Relaxed structures from a DFT study of the Si vacancy at the 30° Shockley partial in Si (Fd-3m)

They can include metastable forms and reference structures, such as a clean host or a free molecule. Learned potentials proposed many of the starting structures, and made any amorphous part.

The defect in the dipole's cell (Si575), relaxed in r2SCAN:
575
Lattice="20.5541 -18.8822 0.9265 19.5229 18.8822 -0.7957 0 0 15.3992" pbc="T T T"
Si 11.989 9.04 -0.324
Si 27.57 9.807 -0.255
Si 16.498 5.89 -0.152
Si 25.376 6.675 -0.152
Si 25.359 9.021 -0.174
Si 14.224 9.837 -0.224
Si 14.242 12.214 -0.225
Si 16.55 3.533 -0.079
Si 23.167 5.885 -0.109
Si 18.724 6.668 -0.118
Si 18.705 9.025 -0.142
Si 20.93 9.806 -0.132
Si 20.939 12.163 -0.113
Si 23.16 12.947 -0.133
Si 16.491 12.969 -0.142
Si 16.542 15.33 -0.085
Si 23.195 15.304 -0.074
Si 21.015 2.741 -0.031
Si 23.22 3.533 -0.046
Si 18.787 16.113 -0.045
Si 12.385 -0.414 0.143
Si 18.923 -0.398 0.09
Si 14.557 0.388 0.073
Si 21.13 0.388 0.077
Si 12.425 -2.784 0.268
Si 25.771 -2.724 0.264
Si 28.095 -6.635 0.403
Si 10.29 -6.044 0.437
Si 10.287 -3.734 0.437
Si 30.34 -3.396 0.436
Si 30.322 -5.8 0.494
Si 8.052 -6.74 0.558
Si 5.881 -2.78 0.669
Si 32.603 -2.691 0.792
Si 5.956 -0.397 0.843
Si 3.793 0.41 0.925
Si 39.489 -0.397 1.008
Si 37.271 0.402 1.025
Si 32.764 -0.34 1.159
Si 4.063 2.765 1.153
Si 6.331 3.533 1.238
Si 6.375 5.9 1.315
Si 33.09 3.603 1.428
Si 33.121 5.939 1.478
Si 8.623 6.656 1.515
Si 28.691 6.709 1.646
Si 28.686 9.046 1.65
Si 10.872 9.857 1.571
Si 9.189 -0.629 1.716
Si 10.949 2.694 1.681
Si 30.882 2.881 1.703
Si 13.133 5.884 1.679
Si 15.351 9.043 1.717
Si 13.172 3.519 1.764
Si 19.841 5.881 1.819
Si 26.487 5.917 1.775
Si 15.363 6.678 1.752
Si 22.058 6.664 1.817
Si 22.037 9.017 1.793
Si 17.586 9.816 1.774
Si 24.253 9.799 1.762
Si 24.255 12.147 1.776
Si 17.601 12.177 1.788
Si 19.833 12.958 1.815
Si 17.68 2.745 1.872
Si 24.325 2.754 1.894
Si 19.897 3.526 1.885
Si 26.507 3.573 1.86
Si 19.883 15.316 1.874
Si 22.11 16.108 1.868
Si 15.605 -0.401 2.048
Si 22.271 -0.396 2.005
Si 28.801 -0.363 2.001
Si 11.249 0.366 2.038
Si 17.813 0.391 2.016
Si 24.47 0.403 1.989
Si 17.934 -16.123 2.069
Si 20.168 -15.325 2.058
Si 20.226 -12.967 2.139
Si 20.185 -3.534 2.119
Si 15.729 -2.757 2.132
Si 22.404 -2.748 2.128
Si 15.811 -12.166 2.198
Si 22.459 -12.18 2.16
Si 15.818 -9.817 2.227
Si 22.482 -9.819 2.194
Si 18.034 -9.03 2.19
Si 24.715 -9.036 2.243
Si 18.017 -6.676 2.18
Si 24.709 -6.673 2.225
Si 13.572 -5.914 2.243
Si 20.235 -5.889 2.172
Si 13.531 -3.559 2.194
Si 26.907 -3.517 2.229
Si 11.387 -9.081 2.35
Si 26.94 -5.88 2.303
Si 9.173 -2.89 2.328
Si 29.128 -2.69 2.306
Si 30.871 0.613 2.266
Si 29.199 -9.84 2.398
Si 11.378 -6.74 2.371
Si 31.447 -6.638 2.451
Si 6.947 -5.969 2.505
Si 6.965 -3.627 2.545
Si 33.698 -5.893 2.632
Si 33.749 -3.531 2.693
Si 7.258 0.363 2.692
Si 36.013 -2.768 2.784
Si 2.698 -0.403 2.828
Si 0.499 0.402 2.858
Si 36.271 -0.412 2.976
Si 34.109 0.402 3.009
Si 7.474 2.706 3.146
Si 34.19 2.768 3.292
Si 32.024 6.712 3.428
Si 9.745 3.435 3.535
Si 9.749 5.829 3.475
Si 11.988 9.04 3.525
Si 29.789 3.713 3.605
Si 29.786 6.019 3.579
Si 11.983 6.656 3.575
Si 14.229 9.816 3.634
Si 27.586 9.796 3.609
Si 14.255 12.182 3.642
Si 14.316 2.738 3.732
Si 16.489 5.891 3.698
Si 23.179 5.885 3.746
Si 18.717 6.669 3.732
Si 25.387 6.684 3.709
Si 18.702 9.027 3.705
Si 25.365 9.03 3.684
Si 20.928 9.81 3.717
Si 20.942 12.168 3.732
Si 16.496 12.956 3.719
Si 23.166 12.953 3.713
Si 21.022 2.743 3.826
Si 27.647 2.776 3.758
Si 16.541 3.53 3.772
Si 23.226 3.532 3.817
Si 16.555 15.315 3.782
Si 23.213 15.31 3.768
Si 18.793 16.107 3.816
Si 18.967 -0.394 3.939
Si 21.174 0.392 3.933
Si 27.699 0.412 3.91
Si 21.262 -16.116 3.975
Si 16.874 -15.314 4.027
Si 23.508 -15.323 4.008
Si 19.064 -2.749 4.035
Si 12.231 -0.431 4.049
Si 25.53 -0.392 3.956
Si 14.445 0.386 3.955
Si 16.912 -12.959 4.103
Si 23.568 -12.962 4.088
Si 19.131 -12.173 4.077
Si 19.143 -9.816 4.111
Si 21.367 -9.032 4.117
Si 21.352 -6.675 4.106
Si 16.906 -5.893 4.107
Si 23.578 -5.894 4.136
Si 16.855 -3.54 4.057
Si 23.531 -3.538 4.077
Si 12.419 -2.779 4.126
Si 25.751 -2.741 4.121
Si 25.812 -12.185 4.157
Si 12.508 -9.84 4.249
Si 25.84 -9.817 4.181
Si 14.713 -9.034 4.164
Si 14.696 -6.685 4.157
Si 28.081 -9.034 4.298
Si 28.092 -6.654 4.252
Si 10.249 -5.926 4.295
Si 30.33 -5.831 4.345
Si 10.229 -3.563 4.3
Si 30.345 -3.443 4.285
Si 8.05 -6.738 4.418
Si 5.92 -2.8 4.511
Si 32.637 -2.736 4.613
Si 6.127 -0.434 4.626
Si 3.915 0.391 4.72
Si 30.945 0.602 4.72
Si 33.01 -0.404 4.918
Si 39.5 -0.407 4.914
Si 37.313 0.399 4.955
Si 4.074 2.755 4.99
Si 6.339 3.52 5.071
Si 33.132 3.609 5.249
Si 6.38 5.89 5.157
Si 33.139 5.945 5.324
Si 30.941 2.842 5.421
Si 8.626 6.65 5.361
Si 10.871 9.849 5.425
Si 10.92 2.681 5.546
Si 13.121 5.876 5.534
Si 28.695 9.035 5.532
Si 13.155 3.505 5.619
Si 26.504 5.896 5.626
Si 15.356 6.666 5.608
Si 28.71 6.693 5.556
Si 15.351 9.03 5.576
Si 22.034 9.02 5.642
Si 17.586 9.807 5.626
Si 24.249 9.804 5.613
Si 24.247 12.15 5.631
Si 17.61 12.165 5.641
Si 29.014 -0.348 5.75
Si 17.68 2.748 5.719
Si 24.355 2.744 5.746
Si 19.894 3.53 5.733
Si 26.554 3.544 5.688
Si 19.84 5.885 5.667
Si 22.057 6.667 5.665
Si 19.84 12.953 5.665
Si 19.897 15.31 5.724
Si 22.125 16.108 5.713
Si 17.836 0.394 5.841
Si 17.953 -16.116 5.933
Si 20.179 -15.317 5.919
Si 15.639 -0.401 5.856
Si 22.278 -0.397 5.892
Si 24.485 0.393 5.894
Si 20.232 -12.96 5.995
Si 15.825 -12.158 6.046
Si 22.462 -12.172 6.015
Si 22.486 -9.812 6.046
Si 18.039 -9.026 6.043
Si 18.017 -6.673 6.036
Si 20.234 -5.888 6.026
Si 13.538 -3.561 6.044
Si 20.183 -3.533 5.974
Si 15.736 -2.756 5.975
Si 22.401 -2.751 5.986
Si 11.09 0.346 5.988
Si 15.823 -9.81 6.08
Si 24.72 -9.03 6.096
Si 24.717 -6.666 6.075
Si 13.579 -5.915 6.088
Si 26.952 -5.874 6.15
Si 26.926 -3.507 6.075
Si 29.162 -2.686 6.143
Si 29.198 -9.848 6.249
Si 11.39 -9.077 6.183
Si 11.382 -6.74 6.177
Si 31.444 -6.65 6.311
Si 9.146 -2.881 6.306
Si 6.941 -5.974 6.366
Si 6.946 -3.632 6.427
Si 33.697 -5.908 6.486
Si 33.749 -3.548 6.542
Si 36.006 -2.77 6.639
Si 2.783 -0.404 6.636
Si 7.087 0.391 6.644
Si 0.594 0.401 6.684
Si 36.195 -0.406 6.866
Si 34.008 0.431 6.895
Si 9.139 -0.626 6.957
Si 7.443 2.724 7.016
Si 34.171 2.783 7.15
Si 9.741 5.835 7.331
Si 32.035 6.703 7.28
Si 9.728 3.444 7.392
Si 29.855 5.851 7.435
Si 11.978 6.659 7.43
Si 11.986 9.042 7.381
Si 29.897 3.476 7.472
Si 25.381 6.675 7.545
Si 25.361 9.02 7.527
Si 14.228 9.818 7.489
Si 27.579 9.792 7.466
Si 14.255 12.186 7.499
Si 14.327 2.737 7.579
Si 27.685 2.757 7.605
Si 16.546 3.535 7.622
Si 16.494 5.892 7.55
Si 23.173 5.882 7.592
Si 18.72 6.67 7.583
Si 18.703 9.027 7.559
Si 20.927 9.809 7.569
Si 20.937 12.166 7.588
Si 16.501 12.952 7.565
Si 23.157 12.951 7.569
Si 16.565 15.309 7.626
Si 23.193 15.307 7.628
Si 27.955 0.423 7.747
Si 21.019 2.741 7.669
Si 23.225 3.529 7.653
Si 18.806 16.108 7.662
Si 21.283 -16.114 7.826
Si 12.38 -0.415 7.843
Si 18.933 -0.396 7.799
Si 25.714 -0.388 7.796
Si 14.551 0.388 7.773
Si 21.145 0.388 7.793
Si 16.868 -15.317 7.884
Si 23.524 -15.322 7.853
Si 23.577 -12.962 7.935
Si 19.131 -12.172 7.931
Si 16.847 -3.538 7.911
Si 23.546 -3.528 7.926
Si 19.057 -2.75 7.889
Si 16.91 -12.961 7.958
Si 25.82 -12.189 8.003
Si 19.147 -9.815 7.963
Si 25.844 -9.819 8.031
Si 14.708 -9.041 8.018
Si 21.371 -9.028 7.969
Si 14.686 -6.69 8.012
Si 21.36 -6.67 7.956
Si 16.897 -5.893 7.961
Si 23.588 -5.887 7.986
Si 12.424 -2.785 7.969
Si 25.775 -2.741 7.97
Si 12.496 -9.832 8.102
Si 28.083 -9.033 8.148
Si 28.092 -6.651 8.104
Si 10.29 -6.045 8.141
Si 10.285 -3.735 8.138
Si 30.34 -3.43 8.143
Si 30.326 -5.822 8.2
Si 8.055 -6.751 8.27
Si 5.879 -2.777 8.369
Si 32.632 -2.741 8.455
Si 5.95 -0.394 8.543
Si 3.785 0.411 8.627
Si 39.574 -0.407 8.729
Si 32.95 -0.414 8.801
Si 37.391 0.396 8.76
Si 4.061 2.766 8.854
Si 6.33 3.534 8.938
Si 6.374 5.9 9.017
Si 33.132 3.596 9.136
Si 33.137 5.932 9.182
Si 8.623 6.657 9.218
Si 10.871 9.862 9.28
Si 9.184 -0.628 9.414
Si 10.946 2.694 9.38
Si 13.131 5.885 9.38
Si 28.726 6.64 9.37
Si 15.352 9.038 9.43
Si 28.703 8.998 9.365
Si 30.978 2.754 9.458
Si 13.169 3.519 9.464
Si 26.537 3.555 9.503
Si 19.839 5.882 9.517
Si 26.502 5.898 9.457
Si 15.362 6.674 9.458
Si 22.056 6.665 9.513
Si 22.035 9.018 9.491
Si 17.586 9.813 9.479
Si 24.252 9.798 9.459
Si 24.253 12.147 9.476
Si 17.604 12.173 9.499
Si 19.835 12.955 9.521
Si 17.678 2.744 9.57
Si 24.35 2.743 9.576
Si 19.895 3.527 9.581
Si 19.887 15.313 9.585
Si 22.113 16.109 9.575
Si 15.599 -0.403 9.747
Si 22.319 -0.394 9.71
Si 11.244 0.366 9.737
Si 17.806 0.39 9.713
Si 24.542 0.395 9.697
Si 17.955 -16.12 9.786
Si 20.181 -15.319 9.769
Si 20.234 -12.962 9.847
Si 20.192 -3.531 9.822
Si 15.727 -2.759 9.833
Si 22.413 -2.747 9.833
Si 29.012 -0.342 9.788
Si 15.822 -12.166 9.903
Si 22.465 -12.175 9.865
Si 15.823 -9.817 9.931
Si 22.486 -9.815 9.897
Si 18.039 -9.028 9.893
Si 24.72 -9.032 9.945
Si 18.021 -6.674 9.883
Si 24.716 -6.668 9.927
Si 13.57 -5.918 9.947
Si 20.24 -5.886 9.875
Si 13.529 -3.562 9.896
Si 26.922 -3.513 9.93
Si 26.948 -5.877 10.004
Si 9.171 -2.888 10.028
Si 29.148 -2.693 10.016
Si 29.198 -9.839 10.104
Si 11.388 -9.087 10.058
Si 11.376 -6.745 10.076
Si 31.197 0.478 10.092
Si 31.443 -6.631 10.168
Si 6.945 -5.965 10.204
Si 6.963 -3.624 10.245
Si 33.696 -5.887 10.341
Si 33.742 -3.519 10.391
Si 7.254 0.365 10.392
Si 36.022 -2.779 10.481
Si 2.714 -0.404 10.548
Si 0.522 0.4 10.591
Si 34.226 0.364 10.645
Si 36.37 -0.439 10.686
Si 7.475 2.707 10.847
Si 34.188 2.724 11.003
Si 32.016 6.676 11.131
Si 9.745 3.436 11.236
Si 9.75 5.83 11.176
Si 11.988 9.041 11.229
Si 29.814 5.894 11.312
Si 11.984 6.657 11.277
Si 14.225 9.827 11.341
Si 27.585 9.793 11.295
Si 14.316 2.737 11.431
Si 27.62 2.794 11.43
Si 29.825 3.539 11.368
Si 16.49 5.887 11.4
Si 23.178 5.882 11.436
Si 18.717 6.668 11.432
Si 25.389 6.672 11.39
Si 18.703 9.025 11.407
Si 25.366 9.021 11.374
Si 20.928 9.809 11.417
Si 14.246 12.2 11.353
Si 20.944 12.166 11.435
Si 16.492 12.959 11.425
Si 23.167 12.951 11.414
Si 21.026 2.742 11.515
Si 16.541 3.528 11.472
Si 23.233 3.529 11.496
Si 16.543 15.317 11.49
Si 23.215 15.309 11.472
Si 18.785 16.106 11.521
Si 18.963 -0.398 11.628
Si 21.17 0.389 11.614
Si 27.823 0.469 11.641
Si 21.272 -16.114 11.684
Si 16.866 -15.322 11.744
Si 23.515 -15.319 11.713
Si 19.06 -2.753 11.734
Si 12.227 -0.432 11.747
Si 25.631 -0.376 11.673
Si 14.441 0.385 11.653
Si 16.907 -12.97 11.812
Si 23.573 -12.958 11.792
Si 19.129 -12.175 11.783
Si 19.144 -9.818 11.815
Si 21.37 -9.027 11.82
Si 21.36 -6.669 11.809
Si 16.9 -5.902 11.808
Si 23.59 -5.881 11.838
Si 16.851 -3.546 11.757
Si 23.551 -3.524 11.78
Si 12.417 -2.78 11.825
Si 25.781 -2.722 11.825
Si 25.815 -12.181 11.86
Si 25.844 -9.811 11.884
Si 14.704 -9.052 11.867
Si 14.691 -6.698 11.859
Si 12.501 -9.866 11.953
Si 28.08 -9.026 12.003
Si 28.09 -6.643 11.958
Si 10.246 -5.925 11.995
Si 10.227 -3.562 12
Si 30.329 -3.422 11.999
Si 8.049 -6.739 12.11
Si 30.316 -5.816 12.063
Si 5.92 -2.796 12.211
Si 32.568 -2.635 12.245
Si 32.646 -0.222 12.24
Si 6.132 -0.432 12.332
Si 3.923 0.392 12.434
Si 39.491 -0.409 12.64
Si 37.299 0.399 12.687
Si 4.081 2.757 12.694
Si 6.344 3.522 12.772
Si 6.383 5.893 12.858
Si 32.955 3.406 12.96
Si 33.056 5.808 13.019
Si 8.629 6.654 13.062
Si 10.872 9.857 13.127
Si 10.921 2.68 13.245
Si 13.124 5.874 13.233
Si 28.696 6.691 13.226
Si 28.689 9.034 13.212
Si 30.712 2.44 13.268
Si 13.157 3.504 13.318
Si 26.489 5.899 13.319
Si 15.357 6.667 13.308
Si 15.351 9.032 13.275
Si 22.035 9.016 13.339
Si 17.586 9.808 13.327
Si 24.251 9.797 13.307
Si 24.25 12.144 13.328
Si 17.608 12.168 13.344
Si 17.683 2.745 13.415
Si 24.337 2.75 13.436
Si 19.898 3.528 13.427
Si 26.532 3.551 13.381
Si 19.842 5.882 13.363
Si 22.059 6.664 13.358
Si 19.839 12.953 13.367
Si 19.893 15.311 13.426
Si 22.123 16.107 13.414
Si 17.833 0.392 13.532
Si 17.953 -16.117 13.64
Si 20.181 -15.314 13.624
Si 15.636 -0.403 13.551
Si 22.26 -0.401 13.568
Si 29.172 0.029 13.556
Si 24.46 0.398 13.555
Si 20.237 -12.955 13.698
Si 15.76 -12.235 13.746
Si 22.469 -12.16 13.716
Si 22.499 -9.795 13.747
Si 18.012 -9.057 13.742
Si 18.003 -6.695 13.735
Si 20.224 -5.901 13.725
Si 13.536 -3.563 13.742
Si 20.177 -3.543 13.671
Si 15.733 -2.758 13.673
Si 22.396 -2.754 13.68
Si 11.094 0.347 13.689
Si 15.789 -9.864 13.779
Si 24.737 -8.999 13.796
Si 24.748 -6.622 13.777
Si 13.575 -5.918 13.786
Si 27.002 -3.39 13.78
Si 29.269 -2.461 13.849
Si 11.385 -9.083 13.877
Si 11.379 -6.743 13.874
Si 26.993 -5.797 13.853
Si 29.2 -9.843 13.95
Si 31.438 -6.639 14.012
Si 9.147 -2.879 14.005
Si 6.94 -5.969 14.057
Si 6.947 -3.63 14.123
Si 33.669 -5.837 14.169
Si 33.692 -3.444 14.218
Si 35.967 -2.744 14.328
Si 2.777 -0.406 14.345
Si 7.095 0.392 14.346
Si 0.584 0.4 14.398
Si 35.998 -0.372 14.508
Si 33.716 0.449 14.495
Si 9.145 -0.625 14.659
Si 7.447 2.724 14.717
Si 34.113 2.757 14.855
Si 9.744 5.835 15.029
Si 32.012 6.683 14.966
Si 9.731 3.445 15.091
Si 29.81 5.897 15.118
Si 11.982 6.658 15.127
Si 29.796 3.539 15.153
Si 14.331 2.737 15.278
Si 27.601 2.801 15.345
Si 27.8 0.463 15.422
Si 21.286 -16.115 15.525
Si 25.607 -0.379 15.476
Si 16.826 -15.333 15.572
Si 23.527 -15.32 15.553
Si 23.58 -12.959 15.634
Si 19.114 -12.181 15.626
Si 16.843 -3.543 15.607
Si 23.544 -3.527 15.62
Si 19.052 -2.753 15.585
Si 16.888 -12.978 15.653
Si 25.822 -12.184 15.702
Si 19.138 -9.824 15.66
Si 25.848 -9.812 15.729
Si 14.699 -9.051 15.712
Si 21.365 -9.032 15.666
Si 14.681 -6.697 15.708
Si 21.357 -6.674 15.653
Si 16.891 -5.899 15.658
Si 23.585 -5.884 15.683
Si 12.489 -9.846 15.792
Si 28.084 -9.022 15.845
